Relaxed point defects in YAl2N3 (Cmc21)

Each is one defect in a periodic cell, named by the atoms that it adds and removes. Nearby atoms may have rearranged, and its site needn't be the most stable one. Unless it was free, the lattice is the bulk crystal's, which may come from another functional.

One interstitial Zn atom (Al24N36Y12Zn, charge +2), loosely relaxed in r2SCAN:
73
Lattice="10.1261 0 0 0 0 10.2523 5.0631 -8.6059 5.1262" pbc="T T T"
N 7.025 -0.798 0.551
N 3.142 -0.736 0.591
Al 8.33 -3.781 2.349
Al 11.955 -3.824 2.369
Al 6.845 -0.927 2.423
Al 3.268 -1 2.454
Y 5.111 -3.981 2.559
Y 10.16 -1.108 2.584
N 5.069 -1.635 2.724
N 3.122 -4.95 3.101
N 8.178 -2.069 3.128
N 7.097 -4.922 3.16
N 1.972 -2.147 3.16
Y 9.926 -4.348 4.818
Al 11.936 -7.718 4.943
Al 3.349 -4.745 4.935
Al 8.398 -7.6 5.011
Al 6.831 -4.778 5.014
Al 1.78 -1.942 5.021
Al 8.315 -1.865 5.007
Y 5.084 -7.485 5.14
Y 5.076 -1.75 5.136
N 10.209 -6.777 5.257
N 5.069 -4.075 5.266
N 10.129 -1.257 5.278
N 7.044 -6.52 5.709
N 13.219 -6.511 5.717
N 12.046 -3.739 5.707
N 8.085 -3.601 5.728
N 3.091 -0.842 5.745
N 7.022 -0.751 5.691
Zn 11.554 -5.648 6.377
Al 6.823 -6.711 7.576
Al 13.475 -6.706 7.642
Al 8.399 -3.835 7.56
Al 6.871 -0.966 7.558
Al 3.332 -0.924 7.599
Y 5.151 -3.981 7.694
Al 11.96 -3.689 7.665
Y 10.133 -1.061 7.71
N 10.226 -4.591 7.836
N 5.065 -7.39 7.854
Y 9.924 -6.971 7.919
N 5.096 -1.661 7.852
N 12.058 -7.775 8.229
N 3.143 -4.914 8.219
N 8.209 -2.091 8.246
N 7.113 -4.997 8.267
N 1.978 -1.991 8.292
N 8.006 -7.926 8.354
Al 11.913 -7.642 10.111
Al 3.331 -4.78 10.105
Al 6.871 -4.81 10.12
Al 8.368 -1.909 10.112
Al 8.286 -7.711 10.209
Al 1.8 -1.858 10.151
Y 5.099 -7.498 10.271
Y 10.154 -4.595 10.277
Y 5.065 -1.798 10.258
N 10.093 -6.98 10.357
N 5.102 -4.105 10.392
N 10.139 -1.184 10.431
N 13.235 -6.518 10.794
N 8.161 -3.642 10.773
N 12.154 -3.62 10.771
N 7.035 -6.523 10.868
Al 6.888 -6.664 12.727
Al 13.449 -6.682 12.668
Y 10.187 -6.839 12.789
N 10.141 -4.505 12.798
N 5.099 -7.358 12.984
N 8.245 -7.778 13.397
N 12.148 -7.831 13.363

One interstitial Zn atom (Al24N36Y12Zn), loosely relaxed in r2SCAN:
73
Lattice="10.1261 0 0 0 0 10.2523 5.0631 -8.6059 5.1262" pbc="T T T"
N 3.208 -0.768 0.62
N 6.946 -0.771 0.618
Y 5.081 -4.038 2.545
Al 8.377 -3.844 2.474
Al 11.909 -3.843 2.471
Al 3.195 -1.105 2.499
Al 6.96 -1.103 2.498
Y 10.139 -1.002 2.597
N 5.079 -1.714 2.756
N 3.106 -4.951 3.15
N 7.055 -4.953 3.153
N 1.874 -2.135 3.174
N 8.279 -2.135 3.176
Al 8.324 -7.679 4.865
Al 11.96 -7.68 4.869
N 10.142 -7.07 4.98
Al 3.275 -4.796 5.018
Al 6.887 -4.796 5.02
Al 1.752 -1.911 5.038
Al 8.407 -1.913 5.038
Y 5.079 -7.408 5.125
Y 10.146 -4.742 5.141
Y 5.079 -1.831 5.172
N 5.08 -4.168 5.305
N 10.142 -1.165 5.345
N 3.135 -0.797 5.633
N 7.023 -0.801 5.634
N 7.099 -6.542 5.67
N 13.185 -6.541 5.671
N 8.209 -3.657 5.735
N 12.082 -3.654 5.733
Y 10.141 -7.89 7.102
Al 6.941 -6.683 7.546
Al 13.344 -6.683 7.548
Al 3.335 -0.911 7.489
Al 6.827 -0.914 7.489
Al 8.317 -3.658 7.626
Al 11.975 -3.645 7.623
Y 5.081 -4.109 7.687
N 5.08 -1.692 7.745
N 5.081 -7.266 7.815
Y 10.142 -1.19 7.787
Zn 10.172 -5.542 7.877
N 8.124 -7.939 8.239
N 12.165 -7.941 8.241
N 10.146 -3.69 8.223
N 3.041 -4.934 8.256
N 7.116 -4.937 8.26
N 2.12 -1.963 8.326
N 8.042 -1.971 8.323
Al 8.409 -7.641 10.063
Al 11.879 -7.644 10.065
Al 3.276 -4.793 10.117
Al 6.882 -4.793 10.12
Y 5.076 -1.853 10.105
Al 1.825 -1.879 10.163
Al 8.331 -1.881 10.16
Y 5.079 -7.468 10.28
N 10.145 -6.891 10.407
Y 10.141 -4.548 10.433
N 5.079 -4.134 10.362
N 10.14 -1.15 10.454
N 7.071 -6.52 10.791
N 13.214 -6.519 10.793
N 8.12 -3.606 10.877
N 12.164 -3.607 10.874
Al 6.852 -6.677 12.649
Al 13.433 -6.679 12.652
Y 10.145 -6.883 12.796
N 10.144 -4.571 12.943
N 5.08 -7.346 12.952
N 8.149 -7.813 13.298
N 12.139 -7.817 13.302

One interstitial Zn atom (Al24N36Y12Zn, charge +1, atomic moments summing to 0.7 μB), loosely relaxed in r2SCAN:
73
Lattice="10.1261 0 0 0 0 10.2523 5.0631 -8.6059 5.1262" pbc="T T T"
N 3.174 -0.745 0.595
N 6.927 -0.718 0.613
Y 5.072 -4.007 2.533
Al 8.326 -3.811 2.505
Al 11.89 -3.841 2.462
Al 3.185 -1.081 2.481
Al 6.905 -1.042 2.485
Y 10.128 -1.081 2.598
N 10.106 -4.488 2.706
N 5.057 -1.651 2.728
N 3.101 -4.962 3.12
N 7.017 -4.952 3.147
N 1.902 -2.132 3.169
N 8.206 -2.086 3.185
Al 8.314 -7.654 4.836
Al 11.943 -7.643 4.87
N 10.127 -6.988 4.999
Al 3.298 -4.792 4.986
Al 6.872 -4.798 5.013
Al 1.784 -1.893 5.026
Al 8.389 -1.929 5.043
Y 5.092 -7.457 5.11
Y 5.071 -1.838 5.171
Y 10.17 -4.705 5.313
N 5.08 -4.156 5.294
N 10.146 -1.192 5.332
N 13.217 -6.537 5.648
N 3.154 -0.752 5.63
N 7.084 -6.545 5.668
N 8.193 -3.671 5.724
N 12.153 -3.623 5.718
N 7.015 -0.816 5.66
Y 10.024 -7.797 7.097
Al 6.898 -6.681 7.539
Al 13.413 -6.731 7.505
Al 3.33 -0.903 7.491
Al 6.821 -0.95 7.518
Al 8.33 -3.75 7.61
Al 11.958 -3.629 7.574
Y 5.033 -4.082 7.684
Y 10.115 -1.15 7.744
N 5.072 -7.333 7.796
N 5.065 -1.712 7.778
N 10.161 -4.067 8.023
N 8.104 -7.905 8.239
N 7.043 -4.936 8.248
N 12.101 -7.847 8.253
N 2.952 -4.996 8.275
N 2.061 -1.962 8.298
N 8.088 -2.027 8.305
Zn 11.073 -5.849 8.367
Al 11.922 -7.68 10.137
Al 8.428 -7.597 10.052
Al 6.831 -4.774 10.112
Al 1.81 -1.883 10.149
Y 5.06 -1.845 10.142
Al 3.251 -4.812 10.15
Al 8.284 -1.85 10.155
Y 5.121 -7.487 10.252
N 10.21 -6.794 10.336
N 5.03 -4.131 10.348
Y 10.025 -4.434 10.397
N 10.116 -1.212 10.438
N 13.265 -6.556 10.795
N 7.086 -6.493 10.787
N 8.019 -3.556 10.897
N 12.116 -3.62 10.851
Al 6.857 -6.668 12.642
Al 13.45 -6.699 12.653
Y 10.154 -6.788 12.801
N 5.095 -7.391 12.947
N 8.181 -7.791 13.274
N 12.124 -7.826 13.299
